Relaxed structures from a DFT study of these cases:
- an O vacancy near the interface of amorphous SiO2 on amorphous InGaZnO4
- an O vacancy with added F near the interface of amorphous SiO2 on amorphous InGaZnO4

They can include metastable forms and reference structures, such as a clean host or a free molecule. Learned potentials proposed many of the starting structures, and made any amorphous part.

A periodic cell (FGa20In20O150Si35Zn20, charge +1), relaxed in r2SCAN:
246
Lattice="11 0 0 0 11 0 0 0 26.3236" pbc="T T T"
Si 9.319 10.051 0.118
O 7.631 9.898 0.202
O 6.749 1.823 0.365
O 4.748 10.091 0.351
O 9.736 0.512 0.548
O 1.565 7.442 0.502
Zn 8.851 2.133 0.624
O 2.201 2.507 0.65
O 4.691 3.647 0.639
Zn 0.445 5.782 0.571
Ga 6.32 0.102 0.767
In 5.371 5.738 0.871
O 2.012 10.313 0.874
O 9.524 5.992 1.031
O 6.595 7.423 1.158
O 10.012 8.99 1.16
Zn 3.003 3.842 1.893
In 8.589 7.562 1.878
Ga 0.95 8.742 1.856
In 1.868 1.032 2.115
O 9.049 3.213 2.21
O 1.064 4.727 2.181
Zn 4.628 9.402 2.573
O 6.122 10.842 2.551
O 4.309 5.408 2.658
O 2.743 8.462 2.816
Ga 10.698 3.625 2.862
O 0.02 7.486 3.074
O 6.034 2.86 3.188
O 0.725 10.246 3.172
O 0.467 2.028 3.324
O 3.515 10.957 3.26
O 3.161 2.565 3.431
Zn 7.873 2.48 3.506
Zn 3.711 7.011 3.703
O 8.189 8.557 3.668
Ga 5.563 4.534 3.763
Zn 0.86 5.915 3.849
O 7.03 5.652 3.922
Zn 7.427 10.287 3.901
In 5.034 1.218 3.977
Ga 2.283 9.851 4.105
O 5.168 8.271 4.218
O 8.578 0.83 4.28
O 10.389 4.542 4.505
In 10.678 0.606 4.649
In 10.011 8.193 4.751
O 2.454 6.171 4.922
Zn 6.853 7.428 4.856
Ga 2.574 2.237 5.145
O 6.181 10.911 5.301
O 1.776 0.588 5.399
O 4.795 4.605 5.44
In 8.427 4.963 5.362
O 7.329 3.167 5.598
O 2.681 9.04 5.686
O 10.559 9.854 5.782
O 4.278 1.907 5.907
O 8.631 6.983 5.851
Zn 5.032 9.325 5.933
O 0.221 7.029 6.098
O 10.143 1.871 6.323
O 1.895 3.578 6.278
Zn 10.895 3.681 6.312
Ga 3.186 5.002 6.266
In 7.935 1.242 6.369
Ga 1.935 7.535 6.459
Ga 5.662 3.521 6.715
O 6.229 7.955 6.913
In 2.027 10.507 7.229
O 9.465 4.786 7.287
O 3.056 6.421 7.423
Ga 10.012 6.651 7.48
O 4.28 10.155 7.55
O 8.165 10.535 7.538
Ga 4.537 0.977 7.633
O 6.16 1.848 7.618
Zn 10.039 9.841 7.64
O 6.6 4.923 7.667
O 4.031 3.929 7.888
Ga 7.521 8.837 7.881
O 2.78 1.269 8.226
O 1.592 8.654 8.169
Zn 10.39 1.688 8.326
Zn 5.635 6.611 8.312
O 9.223 8.139 8.295
Ga 2.423 3.056 8.422
O 0.334 0.018 8.46
O 8.525 2.233 8.463
Ga 7.984 4.043 8.582
O 0.585 3.265 8.744
O 0.369 6.177 8.761
Ga 6.854 1.452 9.406
In 2.288 6.975 9.369
O 4.362 7.632 9.469
Ga 10.781 4.694 9.636
O 6.848 9.055 9.602
O 5.075 0.698 9.688
In 4.774 9.608 9.727
Zn 4.878 4.139 9.81
O 6.655 3.283 9.927
O 8.945 4.919 9.921
Zn 0.939 9.639 9.932
O 3.168 3.061 10.226
O 6.239 6.051 10.418
O 3.447 5.588 10.561
O 2.842 10.12 10.703
O 10.326 10.325 10.792
O 7.712 0.684 10.873
In 3.147 1.132 10.896
In 8.394 9.55 10.882
O 1.369 8.028 11.062
Ga 7.904 5.861 11.188
O 0.528 4.985 11.307
Ga 4.754 6.738 11.3
O 9.793 2.539 11.376
Zn 2.365 4.273 11.5
O 8.931 7.326 11.638
Ga 10.583 0.904 11.76
In 7.769 2.701 11.787
O 1.28 1.6 11.907
O 4.75 8.506 12.023
O 5.739 2.511 12.345
In 0.15 6.91 12.336
Zn 10.595 3.849 12.602
O 7.618 4.67 12.574
In 2.687 8.96 12.705
O 7.568 9.466 12.813
O 3.61 1.097 12.99
O 4.548 5.717 13.052
O 9.901 0.055 13.32
O 2.426 4.171 13.43
O 2.179 6.879 13.357
Si 5.1 1.518 13.496
Ga 5.732 9.188 13.521
O 5.931 0.126 13.642
Zn 7.904 0.22 13.616
O 10.247 5.51 13.635
Zn 8.5 7.885 13.559
O 10.392 8.406 13.644
O 1.343 10.198 13.718
In 1.894 2.007 13.937
In 5.951 4.248 13.857
Si 3.092 5.624 13.875
O 8.202 2.096 13.961
O 10.841 2.667 14.105
Si 10.807 9.905 14.097
O 6.621 7.737 14.363
O 4.056 9.23 14.488
O 5.072 2.55 14.721
Si 9.445 2.544 14.941
Si 9.746 5.454 15.177
O 8.632 6.653 15.367
O 9.057 4.026 15.477
O 6.345 5.289 15.515
O 3.395 5.649 15.46
Si 6.977 6.728 15.607
O 10.31 10.045 15.641
O 2.143 2.024 15.907
Si 4.026 9.692 16.07
O 9.685 1.55 16.181
O 10.993 5.673 16.155
O 5.356 10.586 16.268
O 2.715 10.525 16.482
O 7.863 10.76 16.474
Si 9.465 0.009 16.63
O 4.383 3.736 17.005
Si 3.563 5.107 16.989
O 6.615 7.409 17.016
Si 2.456 1.02 17.107
O 4.178 8.444 17.067
Si 6.48 0.182 17.248
O 6.284 1.786 17.364
O 2.068 4.92 17.601
Si 0.552 5.484 17.654
Si 4.945 2.543 17.918
O 4.429 6.1 17.941
Si 5.223 7.497 17.86
O 3.766 1.433 17.984
O 1.225 0.989 18.145
O 9.925 10.75 18.142
O 0.548 6.966 18.307
O 10.575 4.511 18.509
O 6.425 10.546 18.736
Si 10.91 0.706 19.016
O 10.043 2.044 19.293
O 5.703 8.082 19.297
O 5.343 3.14 19.371
O 2.577 8.059 19.633
Si 10.333 3.544 19.79
Si 1.127 7.341 19.758
Si 5.817 9.602 19.898
O 4.285 9.962 20.296
O 0.311 0.002 20.397
O 3.115 4.009 20.421
O 0.138 8.369 20.518
Si 4.701 3.881 20.643
O 1.3 5.982 20.602
O 0.655 3.463 20.7
O 9.116 4.077 20.744
O 5.241 5.401 20.849
Si 3.302 8.819 20.877
Si 1.769 4.529 21.121
Si 0.588 9.716 21.318
O 6.653 9.731 21.269
O 2.148 9.559 21.729
O 4.071 7.694 21.766
O 5.016 3.042 21.977
Si 5.009 6.418 22.084
Si 8.833 3.923 22.331
O 6.486 6.95 22.448
O 7.559 2.984 22.613
O 1.932 4.664 22.712
O 10.768 9.867 22.679
O 6.022 0.816 22.84
Si 6.681 10.342 22.792
O 8.907 8.018 22.88
Si 6.085 2.41 22.987
O 10.174 3.39 23.062
O 8.538 5.376 23.067
O 8.261 10.569 23.119
Si 7.86 6.857 23.243
O 4.363 5.582 23.338
Si 9.408 9.481 23.408
F 2.69 2.115 23.603
Si 2.886 5.141 23.91
O 5.999 9.392 23.893
O 5.703 2.843 24.513
O 2.271 6.525 24.523
Si 10.58 3.418 24.636
O 7.575 6.914 24.856
O 0.71 2.35 25.014
O 9.719 9.471 24.989
O 2.879 4.01 25.071
O 2.881 9.1 25.122
Si 2.372 2.378 25.191
O 10.859 4.948 25.181
O 9.133 3.153 25.378
O 3.217 0.894 25.494
In 8.692 5.25 25.64
In 6.145 8.393 25.637
Si 2.73 7.564 25.656
Si 5.95 3.138 26.076
O 4.276 7.174 26.111
Si 3.184 10.396 26.058
O 6.86 4.499 26.282

A periodic cell (FGa20In20O150Si35Zn20, charge +2, net moment 1 μB), relaxed in r2SCAN:
246
Lattice="11 0 0 0 11 0 0 0 26.3236" pbc="T T T"
Si 9.339 10.1 0.101
O 7.644 9.969 0.166
O 4.719 10.27 0.175
O 6.721 1.89 0.418
O 9.765 0.555 0.545
O 1.567 7.452 0.541
Zn 8.835 2.157 0.615
O 4.65 3.748 0.602
Zn 0.46 5.774 0.573
Ga 6.293 0.148 0.733
O 2.145 2.485 0.75
O 2.051 10.383 0.837
In 5.427 5.798 0.938
O 9.555 6.004 1.017
O 10.026 9.026 1.143
O 6.652 7.484 1.179
In 8.651 7.582 1.889
Ga 0.942 8.75 1.867
Zn 3.032 3.865 1.957
In 1.884 0.994 2.207
O 9.087 3.217 2.213
O 1.088 4.728 2.203
O 6.087 10.809 2.515
Zn 4.627 9.396 2.646
O 4.329 5.418 2.697
O 2.736 8.463 2.839
Ga 10.726 3.615 2.889
O 10.989 7.501 3.088
O 6.046 2.858 3.208
O 0.742 10.258 3.17
O 3.515 10.938 3.335
O 0.509 2.043 3.419
Zn 7.889 2.469 3.473
O 3.19 2.553 3.456
Zn 3.702 7.006 3.739
O 8.191 8.56 3.685
Ga 5.574 4.527 3.8
Zn 0.847 5.926 3.848
O 7.039 5.642 3.933
Zn 7.422 10.295 3.873
In 5.04 1.219 3.997
Ga 2.268 9.824 4.15
O 8.578 0.832 4.275
O 5.162 8.256 4.254
O 10.393 4.541 4.528
In 10.665 0.603 4.691
In 9.986 8.175 4.791
O 2.432 6.165 4.944
Zn 6.853 7.423 4.862
Ga 2.567 2.226 5.162
O 6.189 10.923 5.304
O 1.773 0.58 5.444
In 8.431 4.951 5.367
O 4.793 4.611 5.469
O 7.305 3.171 5.652
O 2.682 9.017 5.725
O 10.628 9.827 5.786
O 4.278 1.906 5.938
O 8.607 6.973 5.884
Zn 5.042 9.325 5.962
O 0.193 7.012 6.14
O 1.885 3.561 6.303
Zn 10.883 3.674 6.339
Ga 3.176 4.994 6.286
In 7.881 1.228 6.372
O 10.097 1.87 6.353
Ga 1.911 7.514 6.475
Ga 5.654 3.519 6.746
O 6.226 7.955 6.938
O 9.429 4.769 7.311
In 2.053 10.491 7.258
O 3.021 6.404 7.449
Ga 10 6.626 7.533
O 8.226 10.505 7.46
Ga 4.541 0.99 7.65
Zn 10.076 9.805 7.638
O 4.288 10.17 7.586
O 6.155 1.852 7.698
O 6.559 4.901 7.752
O 4.005 3.913 7.893
Ga 7.532 8.851 7.862
O 1.562 8.65 8.202
O 2.792 1.258 8.293
Zn 10.348 1.674 8.334
O 9.216 8.13 8.34
Ga 2.391 3.053 8.419
Zn 5.666 6.642 8.359
O 0.337 0.029 8.462
O 8.495 2.215 8.566
Ga 7.982 4.037 8.605
O 0.554 3.245 8.742
O 0.349 6.145 8.806
In 2.278 6.952 9.389
Ga 6.847 1.475 9.535
O 4.341 7.663 9.478
O 6.858 9.158 9.571
Ga 10.785 4.65 9.703
O 5.091 0.707 9.791
Zn 4.848 4.146 9.77
In 4.779 9.625 9.765
Zn 0.939 9.617 9.938
O 6.616 3.308 10.032
O 8.941 4.905 9.956
O 3.131 3.075 10.23
O 6.3 6.198 10.404
O 3.52 5.582 10.547
O 2.82 10.111 10.72
O 10.292 10.319 10.71
In 3.095 1.132 10.827
In 8.429 9.427 10.862
O 7.752 0.773 11.057
O 1.379 8.027 11.083
Ga 7.937 5.932 11.171
O 0.602 4.997 11.319
Ga 4.774 6.788 11.284
O 9.879 2.64 11.388
Ga 10.501 0.918 11.649
Zn 2.465 4.295 11.555
O 8.998 7.359 11.633
In 7.864 2.864 11.819
O 1.24 1.482 11.873
O 4.757 8.545 12.031
In 0.179 6.894 12.358
O 5.746 2.634 12.506
O 7.592 4.802 12.589
Zn 10.885 3.806 12.701
In 2.696 8.987 12.718
O 7.54 9.421 12.76
O 3.609 1.09 12.935
O 4.529 5.819 13.063
O 9.898 0.052 13.239
Zn 7.878 0.29 13.268
O 2.378 4.287 13.446
O 2.169 6.984 13.429
Si 5.066 1.483 13.486
Ga 5.745 9.19 13.544
O 5.93 0.138 13.628
O 10.275 5.484 13.624
Zn 8.516 7.911 13.591
O 10.422 8.423 13.636
In 5.943 4.422 13.841
O 1.327 10.273 13.797
In 1.736 1.506 13.94
O 8.222 2.117 13.892
Si 3.068 5.696 13.904
Si 10.756 9.931 14.089
O 10.88 2.577 14.174
O 6.642 7.791 14.457
O 4.046 9.264 14.498
O 5.104 2.608 14.676
Si 9.427 2.522 14.928
Si 9.771 5.439 15.162
O 9.069 4.017 15.447
O 8.667 6.651 15.357
O 3.444 5.684 15.479
O 6.368 5.315 15.557
O 10.241 10.073 15.618
Si 7.024 6.749 15.666
O 2.415 1.888 15.769
O 0.024 5.649 16.133
Si 4.039 9.661 16.101
O 9.575 1.542 16.192
O 5.324 10.625 16.275
O 2.711 10.428 16.596
O 7.831 10.688 16.607
Si 9.413 0.002 16.658
O 4.402 3.711 16.989
Si 3.595 5.104 16.997
O 4.273 8.39 17.044
Si 2.517 0.984 17.089
O 6.702 7.365 17.113
Si 6.442 0.175 17.298
O 6.28 1.787 17.383
O 2.095 4.909 17.594
Si 0.575 5.469 17.636
Si 4.944 2.536 17.95
Si 5.278 7.46 17.906
O 1.193 1.12 17.996
O 3.774 1.418 18.02
O 4.471 6.066 17.974
O 9.978 10.76 18.142
O 0.561 6.954 18.28
O 10.589 4.498 18.482
O 6.311 10.562 18.786
Si 10.968 0.754 18.957
O 10.075 2.043 19.333
O 5.695 8.071 19.35
O 5.316 3.132 19.405
O 2.565 8.058 19.64
Si 1.099 7.368 19.734
Si 10.333 3.568 19.785
Si 5.782 9.591 19.958
O 0.495 0.001 20.298
O 3.113 4.128 20.421
O 0.092 8.424 20.442
O 4.261 9.911 20.417
O 1.235 6.048 20.644
O 0.641 3.533 20.711
Si 4.681 3.879 20.676
O 9.092 4.104 20.704
F 2.176 1.151 20.895
O 5.327 5.35 20.912
Si 3.278 8.746 20.933
Si 1.749 4.6 21.123
Si 0.596 9.714 21.294
O 6.666 9.754 21.295
O 4.026 7.588 21.794
O 2.1 9.425 21.809
O 4.902 3.007 22.019
Si 5.036 6.375 22.127
Si 8.793 3.961 22.289
O 7.488 3.054 22.546
O 6.478 6.982 22.495
O 10.692 9.98 22.577
O 1.935 4.692 22.719
Si 6.657 10.365 22.816
O 5.996 0.839 22.865
O 8.91 8.068 22.884
Si 6.053 2.435 22.994
O 10.122 3.393 23.019
O 8.547 5.414 23.045
O 8.224 10.613 23.177
Si 7.876 6.894 23.254
O 4.404 5.515 23.381
Si 9.397 9.541 23.399
Si 2.942 5.016 23.922
O 5.966 9.394 23.89
O 5.739 2.875 24.531
Si 10.561 3.406 24.58
O 0.726 2.317 24.838
O 2.97 3.653 24.818
O 2.377 6.297 24.762
O 7.618 6.941 24.871
O 9.772 9.535 24.969
O 2.839 9.051 25.107
O 2.98 0.88 25.178
O 10.897 4.9 25.179
O 9.13 3.146 25.348
Si 2.235 2.332 25.447
In 8.714 5.252 25.638
In 6.188 8.435 25.647
Si 2.767 7.536 25.727
Si 3.135 10.433 25.937
Si 5.939 3.204 26.096
O 4.323 7.261 26.21
O 6.879 4.54 26.318

A periodic cell (FGa20In20O150Si35Zn20, net moment 1 μB), relaxed in r2SCAN:
246
Lattice="11 0 0 0 11 0 0 0 26.3236" pbc="T T T"
Si 2.984 7.823 -0.002
Si 9.414 10.114 0.077
O 7.742 10.13 0.222
O 9.976 0.569 0.309
O 6.914 2.019 0.388
Zn 9.032 2.169 0.526
O 4.712 3.698 0.599
Zn 0.5 5.791 0.606
O 1.47 7.573 0.566
Ga 6.38 0.317 0.747
O 2.162 2.53 0.724
O 2.513 10.55 0.836
In 5.293 5.916 0.878
O 9.589 6.032 0.885
O 6.77 7.424 0.912
O 4.178 7.967 1.105
O 9.974 9.032 1.17
In 8.645 7.484 1.942
Zn 3.023 3.853 1.974
Ga 0.679 8.614 2.068
In 1.933 0.978 2.193
O 9.11 3.184 2.156
O 1.069 4.766 2.225
O 6.009 10.806 2.438
Zn 4.575 9.288 2.525
O 4.279 5.369 2.647
Ga 10.723 3.613 2.885
O 10.616 7.366 3.112
O 2.216 8.25 3.112
O 0.673 10.312 3.058
O 5.99 2.78 3.156
O 0.524 2.047 3.384
O 3.172 2.434 3.406
Zn 7.851 2.45 3.391
O 3.507 10.737 3.376
Ga 5.538 4.461 3.737
Zn 3.571 6.961 3.693
O 8.037 8.508 3.655
O 6.996 5.593 3.845
Zn 7.336 10.264 3.825
In 4.988 1.128 3.982
Zn 0.717 5.943 3.968
O 8.526 0.789 4.168
O 5.041 8.178 4.181
Ga 2.137 9.799 4.197
O 10.318 4.505 4.51
In 10.606 0.596 4.612
Zn 6.714 7.35 4.84
O 2.372 6.08 4.946
In 9.786 8.159 4.871
Ga 2.514 2.156 5.136
O 6.132 10.844 5.264
O 1.716 0.502 5.384
O 4.743 4.544 5.407
In 8.35 4.901 5.365
O 7.255 3.116 5.56
O 10.592 9.802 5.71
O 2.646 8.978 5.757
O 4.22 1.845 5.892
O 8.466 6.908 5.871
Zn 4.936 9.269 5.908
O 0.132 6.971 6.084
O 1.837 3.503 6.246
In 7.876 1.191 6.313
O 10.06 1.821 6.272
Zn 10.837 3.61 6.315
Ga 3.135 4.931 6.267
Ga 1.859 7.475 6.492
Ga 5.608 3.464 6.694
O 6.141 7.909 6.904
O 9.415 4.729 7.268
In 1.987 10.437 7.262
O 2.981 6.339 7.434
O 8.169 10.422 7.362
Ga 9.988 6.56 7.526
Ga 4.482 0.929 7.631
O 6.108 1.788 7.589
O 6.556 4.869 7.631
Zn 10.031 9.779 7.602
O 4.237 10.109 7.564
Ga 7.48 8.776 7.826
O 3.974 3.861 7.863
O 2.724 1.219 8.196
O 9.188 8.078 8.244
O 1.514 8.563 8.175
Zn 10.32 1.61 8.301
Zn 5.619 6.562 8.32
O 8.457 2.173 8.425
Ga 2.364 2.991 8.414
O 0.29 10.959 8.428
Ga 7.931 3.984 8.568
O 0.525 3.195 8.711
O 0.338 6.088 8.775
Ga 6.788 1.435 9.391
In 2.262 6.913 9.382
O 4.331 7.584 9.466
O 6.829 9.067 9.546
O 5.013 0.675 9.676
Ga 10.747 4.6 9.654
In 4.742 9.569 9.702
Zn 4.813 4.069 9.802
O 6.598 3.264 9.901
O 8.915 4.853 9.896
Zn 0.897 9.59 9.952
O 3.104 3 10.209
O 6.256 6.059 10.397
O 3.458 5.515 10.559
O 2.817 10.071 10.695
O 7.659 0.665 10.825
O 10.29 10.292 10.807
In 3.115 1.081 10.922
In 8.336 9.598 10.863
O 1.366 7.955 11.064
Ga 7.899 5.797 11.185
O 0.516 4.918 11.306
Ga 4.756 6.689 11.287
O 9.758 2.498 11.382
Zn 2.348 4.216 11.509
O 8.948 7.24 11.629
Ga 10.558 0.868 11.765
In 7.728 2.626 11.782
O 1.254 1.568 11.927
O 4.74 8.461 12.004
O 5.699 2.468 12.323
In 0.119 6.853 12.312
Zn 10.568 3.791 12.607
O 7.601 4.604 12.564
In 2.675 8.887 12.679
O 7.558 9.435 12.791
O 3.582 1.061 13.008
O 4.55 5.675 13.049
O 9.9 0.029 13.342
O 2.437 4.118 13.439
O 2.169 6.821 13.359
Si 5.083 1.489 13.496
Zn 8.489 7.85 13.502
Ga 5.732 9.156 13.486
O 5.91 0.089 13.613
O 10.389 8.359 13.62
Zn 7.889 0.173 13.69
O 10.268 5.456 13.652
O 1.352 10.14 13.691
In 5.931 4.169 13.855
Si 3.095 5.579 13.865
In 1.89 1.968 13.967
O 8.204 2.075 13.992
O 10.85 2.634 14.125
Si 10.815 9.856 14.057
O 6.606 7.699 14.343
O 4.043 9.164 14.472
O 5.054 2.484 14.744
Si 9.456 2.514 14.956
Si 9.756 5.435 15.184
O 8.626 6.616 15.35
O 9.111 3.997 15.533
O 6.346 5.239 15.497
O 3.394 5.604 15.457
Si 6.973 6.68 15.565
O 10.355 9.983 15.619
O 2.071 1.968 15.96
Si 4.022 9.645 16.037
O 9.707 1.502 16.192
O 10.989 5.741 16.177
O 5.349 10.549 16.203
O 7.873 10.722 16.337
O 2.724 10.48 16.488
Si 9.48 10.946 16.563
O 4.389 3.699 17.03
Si 3.568 5.064 16.978
O 6.622 7.357 16.987
Si 6.5 0.14 17.139
Si 2.449 0.963 17.134
O 4.195 8.424 17.072
O 6.303 1.735 17.305
O 2.068 4.867 17.593
Si 0.541 5.396 17.644
Si 5.239 7.452 17.829
Si 4.976 2.487 17.89
O 4.421 6.07 17.93
O 3.778 1.395 17.992
O 9.895 10.622 18.078
O 1.239 0.856 18.217
O 10.539 4.331 18.358
O 0.523 6.761 18.518
O 6.49 10.474 18.615
Si 10.867 0.546 18.99
O 9.965 1.874 19.258
O 5.478 3.077 19.337
O 5.746 8.028 19.271
Si 10.296 3.394 19.648
O 2.614 7.938 19.668
Si 5.874 9.573 19.795
Si 1.223 7.136 19.91
O 3.185 3.708 20.247
O 4.335 9.937 20.177
O 0.179 10.783 20.369
O 0.673 3.283 20.468
Si 4.758 3.791 20.585
O 9.16 4.016 20.647
O 0.262 8.14 20.737
O 5.068 5.37 20.814
O 1.53 5.778 20.755
Si 3.362 8.819 20.816
Si 1.853 4.217 20.96
O 6.734 9.799 21.14
Si 0.642 9.601 21.352
O 2.234 9.627 21.64
O 4.143 7.762 21.765
O 5.117 3.041 21.968
Si 4.986 6.42 22.039
Si 8.921 3.961 22.247
O 6.521 6.842 22.291
F 2.063 3.915 22.495
O 7.671 3.013 22.609
O 8.92 8.073 22.703
Si 6.84 10.379 22.661
O 6.147 0.832 22.83
O 10.92 9.795 22.769
O 8.637 5.432 22.925
Si 6.2 2.431 22.989
O 10.299 3.506 22.962
O 8.426 10.632 22.958
Si 7.901 6.89 23.082
O 4.317 5.67 23.338
Si 9.473 9.47 23.352
O 6.249 9.307 23.699
O 1.745 6.13 23.897
Si 3.106 5.381 24.387
O 5.82 2.869 24.508
Si 10.751 3.541 24.522
O 7.651 6.971 24.688
O 0.852 2.394 24.763
O 3.007 3.839 24.879
O 9.609 9.379 24.959
O 3.111 1.021 25.059
O 0.177 5.011 25.118
O 3.122 9.055 25.236
O 9.331 3.333 25.332
Si 2.336 2.436 25.433
In 8.675 5.341 25.562
In 6.526 8.652 25.57
O 3.564 6.32 25.736
Si 3.417 10.591 25.838
Si 6.01 3.264 26.076
O 5.057 10.507 26.08
O 6.828 4.679 26.204

A periodic cell (FGa20In20O150Si35Zn20, charge +1), relaxed in r2SCAN:
246
Lattice="11 0 0 0 11 0 0 0 26.3236" pbc="T T T"
Si 9.333 10.076 0.128
O 4.763 10.262 0.112
O 7.641 9.968 0.224
O 6.741 1.888 0.417
O 9.788 0.54 0.499
O 1.597 7.449 0.521
Zn 8.855 2.138 0.614
O 4.676 3.751 0.576
Zn 0.496 5.763 0.565
Ga 6.291 0.155 0.742
O 2.199 2.482 0.732
O 2.098 10.387 0.821
In 5.451 5.791 0.919
O 9.589 5.991 1.006
O 6.683 7.463 1.165
O 10.036 9.028 1.185
In 8.671 7.553 1.89
Ga 0.957 8.731 1.868
Zn 3.044 3.866 1.956
In 1.904 0.994 2.19
O 9.073 3.223 2.198
O 1.101 4.721 2.196
O 6.071 10.803 2.516
O 4.337 5.414 2.676
Zn 4.636 9.386 2.674
O 2.751 8.458 2.83
Ga 10.72 3.617 2.864
O 0.006 7.484 3.082
O 6.03 2.852 3.182
O 0.753 10.246 3.151
O 3.523 10.937 3.331
O 0.486 2.026 3.351
O 3.175 2.546 3.449
Zn 7.881 2.486 3.478
Zn 3.706 6.994 3.736
O 8.192 8.552 3.669
Ga 5.577 4.522 3.787
O 7.04 5.639 3.921
Zn 0.849 5.911 3.865
Zn 7.429 10.289 3.858
In 5.046 1.216 4.006
Ga 2.272 9.829 4.142
O 8.575 0.832 4.25
O 5.166 8.241 4.266
O 10.393 4.534 4.507
In 10.666 0.611 4.658
In 9.994 8.184 4.771
O 2.443 6.157 4.938
Zn 6.864 7.42 4.865
Ga 2.571 2.223 5.165
O 6.202 10.906 5.291
O 1.761 0.578 5.416
In 8.43 4.946 5.367
O 4.787 4.593 5.452
O 7.313 3.162 5.598
O 2.666 9.023 5.713
O 10.561 9.853 5.773
O 4.27 1.893 5.927
O 8.619 6.967 5.854
Zn 5.059 9.326 5.97
O 0.207 7.022 6.106
O 10.119 1.867 6.327
O 1.888 3.569 6.291
Zn 10.889 3.672 6.325
Ga 3.18 4.994 6.285
In 7.915 1.231 6.356
Ga 1.917 7.524 6.486
Ga 5.659 3.522 6.734
O 6.237 7.96 6.95
In 2.027 10.501 7.25
O 9.46 4.781 7.293
O 3.04 6.41 7.442
Ga 10.003 6.643 7.493
O 8.169 10.538 7.539
O 6.152 1.845 7.625
Zn 10.039 9.837 7.634
O 4.269 10.16 7.568
Ga 4.523 0.983 7.666
O 6.593 4.926 7.675
O 4.021 3.922 7.9
Ga 7.523 8.848 7.915
O 2.761 1.272 8.244
O 1.571 8.651 8.184
Zn 10.366 1.682 8.334
Zn 5.643 6.62 8.342
O 9.225 8.139 8.294
Ga 2.405 3.059 8.434
O 0.322 0.017 8.466
O 8.51 2.242 8.475
Ga 7.974 4.05 8.596
O 0.565 3.263 8.75
O 0.364 6.173 8.766
Ga 6.843 1.472 9.412
In 2.277 6.978 9.386
O 4.348 7.644 9.48
Ga 10.769 4.694 9.646
O 6.848 9.083 9.632
O 5.058 0.714 9.699
Zn 4.857 4.143 9.826
In 4.765 9.619 9.753
O 6.638 3.3 9.937
O 8.935 4.944 9.923
Zn 0.913 9.653 9.944
O 3.144 3.075 10.239
O 6.232 6.077 10.426
O 3.441 5.595 10.579
O 2.82 10.136 10.714
O 10.312 10.355 10.816
O 7.691 0.713 10.881
In 3.118 1.147 10.911
In 8.371 9.608 10.928
O 1.353 8.043 11.069
Ga 7.896 5.878 11.198
O 0.517 5.005 11.314
Ga 4.744 6.754 11.313
O 9.769 2.568 11.385
Zn 2.351 4.286 11.523
O 8.92 7.344 11.654
Ga 10.562 0.936 11.782
In 7.744 2.709 11.807
O 1.257 1.634 11.923
O 4.739 8.534 12.013
In 0.13 6.937 12.342
O 5.709 2.535 12.359
Zn 10.576 3.879 12.604
O 7.608 4.688 12.584
In 2.663 8.978 12.707
O 7.555 9.508 12.86
O 3.579 1.115 13.004
O 4.534 5.738 13.068
O 9.868 0.093 13.341
O 2.165 6.897 13.369
Si 5.066 1.546 13.511
O 2.415 4.189 13.455
Ga 5.712 9.211 13.518
Zn 8.48 7.911 13.559
O 10.376 8.438 13.649
O 5.898 0.154 13.66
Zn 7.871 0.253 13.742
O 10.277 5.537 13.661
O 1.319 10.229 13.717
In 5.931 4.258 13.863
Si 3.08 5.646 13.893
In 1.872 2.025 13.961
O 8.176 2.162 13.989
O 10.822 2.703 14.103
Si 10.784 9.94 14.099
O 6.569 7.724 14.329
O 4.025 9.217 14.476
O 5.018 2.576 14.736
Si 9.434 2.608 14.949
Si 9.758 5.522 15.196
O 8.608 6.694 15.325
O 9.099 4.088 15.524
O 6.343 5.288 15.528
O 3.384 5.669 15.481
Si 6.956 6.738 15.578
O 10.282 10.081 15.648
O 1.999 1.951 15.945
Si 3.982 9.659 16.06
O 9.661 1.598 16.178
O 10.964 5.847 16.2
O 5.292 10.58 16.251
O 7.795 10.829 16.342
O 2.653 10.457 16.476
Si 9.398 0.059 16.583
Si 3.536 5.157 17.023
O 6.631 7.444 16.982
Si 2.364 0.936 17.119
O 4.238 3.721 17.062
O 4.174 8.415 17.055
Si 6.427 0.202 17.193
O 6.19 1.796 17.322
O 2.039 5.113 17.659
Si 0.513 5.65 17.703
Si 5.253 7.503 17.845
Si 4.838 2.503 17.914
O 4.497 6.087 17.946
O 3.682 1.372 17.974
O 9.74 10.822 18.122
O 1.164 0.83 18.196
O 0.466 7.109 18.418
O 10.551 4.617 18.504
O 6.435 10.556 18.679
Si 10.786 0.695 19.005
O 10.071 2.122 19.266
O 5.758 8.091 19.271
O 5.259 3.022 19.391
O 2.667 8.044 19.591
Si 10.354 3.624 19.767
Si 1.158 7.484 19.826
Si 5.886 9.611 19.873
O 4.359 9.917 20.345
O 10.978 10.898 20.378
O 3.168 4.19 20.456
O 0.702 3.569 20.643
Si 4.719 3.816 20.672
O 9.14 4.135 20.734
O 1.272 6.112 20.676
O 0.345 8.609 20.664
O 5.468 5.241 20.893
Si 3.431 8.7 20.868
Si 1.781 4.648 21.12
O 6.764 9.763 21.213
Si 0.846 10.075 21.546
O 4.194 7.524 21.675
F 1.574 0.501 21.94
O 2.303 9.296 21.851
O 4.937 2.928 22.008
Si 5.146 6.295 22.076
Si 8.848 3.946 22.312
O 7.525 3.06 22.542
O 6.575 6.905 22.469
O 1.933 4.694 22.721
Si 6.814 10.338 22.751
O 6.132 0.802 22.858
O 8.996 8.017 22.861
O 10.936 9.847 22.86
Si 6.109 2.398 22.985
O 10.176 3.353 23.017
O 8.395 10.575 23.049
O 8.624 5.38 23.111
O 4.436 5.478 23.319
Si 7.952 6.872 23.266
Si 9.509 9.47 23.418
O 6.154 9.345 23.828
Si 2.977 5.007 23.896
O 5.772 2.839 24.517
Si 10.604 3.381 24.584
O 2.438 6.291 24.745
O 0.766 2.295 24.843
O 3.01 3.642 24.787
O 7.663 6.936 24.874
O 9.669 9.414 25.023
O 2.868 9.048 25.086
O 3.028 0.878 25.155
O 10.947 4.874 25.18
O 9.168 3.127 25.344
Si 2.28 2.325 25.429
In 8.754 5.232 25.628
In 6.243 8.444 25.635
Si 2.803 7.536 25.711
Si 3.169 10.431 25.913
Si 5.966 3.197 26.078
O 4.361 7.27 26.194
O 6.905 4.533 26.284
